Relaxed point defects in FeMn4Al5 (P4/m)

Each is one defect in a periodic cell, named by the atoms that it adds and removes. Nearby atoms may have rearranged, and its site needn't be the most stable one. Unless it was free, the lattice is the bulk crystal's, which may come from another functional.

One Mn vacancy (Al40Fe8Mn31, net moment 3.2 μB), relaxed in r2SCAN:
79
Lattice="-6.1583 -6.1583 -7.2135 6.1583 -6.1583 -7.2135 0 -24.6332 -14.427" pbc="T T T"
Al 0.628 -35.115 -27.117
Mn 1.233 -33.24 -25.279
Fe 0.004 -30.797 -25.242
Al 1.836 -31.409 -23.451
Al -1.838 -30.178 -23.404
Al 0.62 -28.95 -23.446
Fe -0.003 -30.789 -21.641
Mn 2.428 -29.566 -21.641
Mn -1.168 -28.33 -21.641
Mn 1.242 -27.049 -21.641
Al -3.073 -27.718 -19.882
Al 0.62 -28.95 -19.835
Al 3.081 -27.702 -19.83
Al -0.599 -26.46 -19.828
Al 1.841 -25.237 -19.819
Al -1.829 -24.026 -19.827
Al 0.613 -22.803 -19.821
Mn 1.223 -27.064 -18.019
Mn -2.424 -25.855 -18.029
Mn 3.717 -25.846 -18.003
Fe 0.013 -24.626 -17.992
Mn -3.722 -23.406 -18.033
Mn 2.43 -23.411 -18.011
Mn -1.223 -22.195 -18.025
Mn 1.233 -20.924 -18.002
Al 1.848 -25.222 -16.16
Al -1.848 -24.019 -16.221
Al 0.628 -22.798 -16.164
Al 3.085 -21.56 -16.185
Al -3.078 -21.544 -16.237
Al -0.619 -20.306 -16.236
Al 1.845 -19.077 -16.234
Al -1.844 -17.862 -16.249
Al 0.604 -16.637 -16.236
Mn -1.228 -22.186 -14.427
Mn 1.204 -20.849 -14.427
Mn -2.431 -19.687 -14.427
Mn 3.734 -19.701 -14.427
Fe -6.152 -18.478 -14.427
Fe -0.017 -18.457 -14.427
Mn -3.727 -17.254 -14.427
Mn 2.434 -17.257 -14.427
Mn -1.235 -16.048 -14.427
Mn 1.222 -14.758 -14.427
Al 1.848 -12.906 -12.694
Al -0.619 -20.306 -12.618
Al 1.845 -19.077 -12.62
Al -1.844 -17.862 -12.605
Al 0.604 -16.637 -12.618
Al -3.085 -15.403 -12.609
Al 3.081 -15.404 -12.629
Al -0.616 -14.166 -12.63
Al -1.848 -11.702 -12.633
Mn 3.717 -13.53 -10.851
Fe 0.013 -12.309 -10.862
Mn -1.233 -16.046 -10.794
Mn 1.223 -14.748 -10.835
Mn -2.424 -13.538 -10.825
Mn -3.722 -11.09 -10.822
Mn 2.43 -11.094 -10.843
Mn -1.223 -9.878 -10.829
Al -0.599 -14.144 -9.026
Al 1.841 -12.921 -9.035
Al -1.829 -11.71 -9.027
Al 0.613 -10.486 -9.033
Al -3.077 -9.246 -9.011
Al 3.073 -9.245 -9.031
Al -0.599 -8.006 -9.022
Mn -1.209 -9.907 -7.214
Mn 1.223 -8.603 -7.214
Mn -2.401 -7.428 -7.214
Mn 3.689 -7.404 -7.214
Fe 6.118 -6.173 -7.214
Al -0.599 -8.006 -5.405
Al 1.836 -6.776 -5.403
Al -1.838 -5.545 -5.45
Fe 0.004 -6.164 -3.612
Mn -1.233 -3.73 -3.633
Al -0.616 -1.85 -1.797

One Fe vacancy (Al40Fe7Mn32, net moment 2.2 μB), relaxed in r2SCAN:
79
Lattice="-6.1583 -6.1583 -7.2135 6.1583 -6.1583 -7.2135 0 -24.6332 -14.427" pbc="T T T"
Al 0.613 -35.107 -27.113
Mn 1.227 -33.224 -25.255
Al 0.613 -28.942 -23.454
Al 1.822 -31.401 -23.444
Al -1.822 -30.182 -23.444
Mn 2.427 -29.557 -21.641
Mn -3.647 -29.533 -21.641
Mn -1.196 -28.336 -21.641
Mn 1.22 -27.049 -21.641
Al 0.613 -28.942 -19.827
Al -3.065 -27.697 -19.83
Al 3.064 -27.698 -19.83
Al -0.605 -26.465 -19.81
Al 1.832 -25.238 -19.81
Al -1.832 -24.029 -19.81
Al 0.605 -22.801 -19.81
Mn 1.216 -27.05 -17.995
Mn 3.726 -25.86 -18.026
Mn -2.417 -25.849 -17.995
Fe 0 -24.633 -17.976
Mn -3.726 -23.407 -18.026
Mn 2.417 -23.417 -17.995
Mn -1.216 -22.216 -17.995
Mn 1.227 -20.908 -18.026
Al 1.843 -25.246 -16.168
Al -1.843 -24.02 -16.168
Al 0.613 -22.791 -16.168
Al -3.094 -21.54 -16.237
Al 3.094 -21.539 -16.237
Al -0.609 -20.297 -16.23
Al 1.85 -19.088 -16.241
Al -1.85 -17.862 -16.241
Al 0.609 -16.653 -16.23
Mn -1.259 -22.122 -14.427
Mn 1.235 -20.902 -14.427
Mn -2.456 -19.671 -14.427
Mn 3.743 -19.695 -14.427
Fe 0 -18.475 -14.427
Mn -3.743 -17.255 -14.427
Mn 2.456 -17.279 -14.427
Mn -1.235 -16.048 -14.427
Mn 1.259 -14.828 -14.427
Al -0.613 -14.159 -12.686
Al 1.843 -12.93 -12.686
Al -1.843 -11.704 -12.686
Al -0.609 -20.297 -12.624
Al 1.85 -19.088 -12.613
Al -1.85 -17.862 -12.613
Al 0.609 -16.653 -12.624
Al -3.094 -15.411 -12.617
Al 3.094 -15.41 -12.617
Mn 1.216 -14.734 -10.859
Mn -2.417 -13.533 -10.859
Fe 0 -12.317 -10.878
Mn 2.417 -11.101 -10.859
Mn -1.216 -9.9 -10.859
Fe 0 -18.475 -10.82
Mn -1.227 -16.042 -10.828
Mn 3.726 -13.543 -10.828
Mn -3.726 -11.09 -10.828
Al -0.605 -14.149 -9.044
Al 1.832 -12.921 -9.044
Al -1.832 -11.712 -9.044
Al 0.605 -10.484 -9.044
Al -3.064 -9.252 -9.024
Al 3.065 -9.253 -9.024
Al -0.613 -8.008 -9.027
Fe 0 -12.317 -7.214
Mn -1.22 -9.901 -7.214
Mn 1.196 -8.614 -7.214
Mn -2.427 -7.393 -7.214
Mn 3.647 -7.417 -7.214
Fe 0 -6.158 -7.214
Al -0.613 -8.008 -5.4
Al 1.822 -6.768 -5.41
Al -1.822 -5.549 -5.41
Fe 0 -6.158 -3.607
Mn -1.227 -3.726 -3.599
Al -0.613 -1.843 -1.741

One Al vacancy (Al39Fe8Mn32), relaxed in r2SCAN:
79
Lattice="-6.1583 -6.1583 -7.2135 6.1583 -6.1583 -7.2135 0 -24.6332 -14.427" pbc="T T T"
Mn 1.222 -33.212 -25.254
Fe 0.001 -30.788 -25.24
Al 1.84 -31.4 -23.441
Al -1.845 -30.179 -23.436
Al 0.611 -28.954 -23.436
Mn -3.74 -29.569 -21.622
Mn 2.444 -29.568 -21.635
Mn -1.226 -28.356 -21.637
Mn 1.229 -27.064 -21.639
Al 0.611 -28.952 -19.837
Al -3.075 -27.701 -19.837
Al 3.087 -27.71 -19.837
Al -0.609 -26.469 -19.837
Al 1.838 -25.237 -19.837
Al -1.835 -24.021 -19.837
Al 0.61 -22.792 -19.837
Mn 1.229 -27.063 -18.035
Mn -2.433 -25.854 -18.029
Mn 3.727 -25.85 -18.032
Fe 0.003 -24.628 -18.038
Mn -3.721 -23.41 -18.029
Mn 2.428 -23.406 -18.031
Mn -1.22 -22.202 -18.031
Mn 1.221 -20.913 -18.027
Al 1.836 -25.24 -16.225
Al -1.832 -24.02 -16.221
Al 0.606 -22.802 -16.208
Al -3.074 -21.556 -16.223
Al 3.074 -21.557 -16.221
Al -0.61 -20.315 -16.227
Al 1.84 -19.084 -16.233
Al -1.844 -17.863 -16.237
Al 0.611 -16.637 -16.238
Mn -1.208 -22.203 -14.405
Mn 1.222 -20.896 -14.42
Mn -2.431 -19.692 -14.429
Mn 3.725 -19.696 -14.431
Fe -6.156 -18.47 -14.422
Fe 0.002 -18.471 -14.435
Mn 2.437 -17.251 -14.431
Mn -3.731 -17.248 -14.43
Mn -1.227 -16.041 -14.434
Mn 1.223 -14.756 -14.432
Fe -0.004 -12.33 -14.41
Al -0.607 -20.299 -12.624
Al 1.837 -19.079 -12.624
Al -1.837 -17.862 -12.624
Al 0.61 -16.637 -12.624
Al -3.085 -15.397 -12.624
Al 3.075 -15.393 -12.624
Al -0.61 -14.154 -12.624
Al 1.817 -12.911 -12.624
Al -1.812 -11.706 -12.624
Mn -1.227 -16.041 -10.814
Mn 1.223 -14.757 -10.816
Mn -2.437 -13.547 -10.817
Mn 3.719 -13.541 -10.819
Fe -0.004 -12.331 -10.837
Mn -3.715 -11.093 -10.825
Mn 2.419 -11.095 -10.838
Mn -1.208 -9.886 -10.841
Al -0.611 -14.16 -9.011
Al 1.836 -12.923 -9.022
Al -1.833 -11.704 -9.026
Al 0.606 -10.485 -9.04
Al -3.074 -9.24 -9.024
Al 3.075 -9.24 -9.026
Al -0.61 -7.998 -9.02
Mn -1.22 -9.885 -7.216
Mn 1.221 -8.596 -7.22
Mn -2.44 -7.383 -7.215
Mn 3.721 -7.388 -7.216
Fe -0.002 -6.162 -7.21
Al -0.609 -8 -5.41
Al 1.846 -6.772 -5.41
Al -1.845 -5.55 -5.41
Fe -0.002 -6.162 -3.61
Mn -1.226 -3.722 -3.61
Al -0.61 -1.843 -1.809
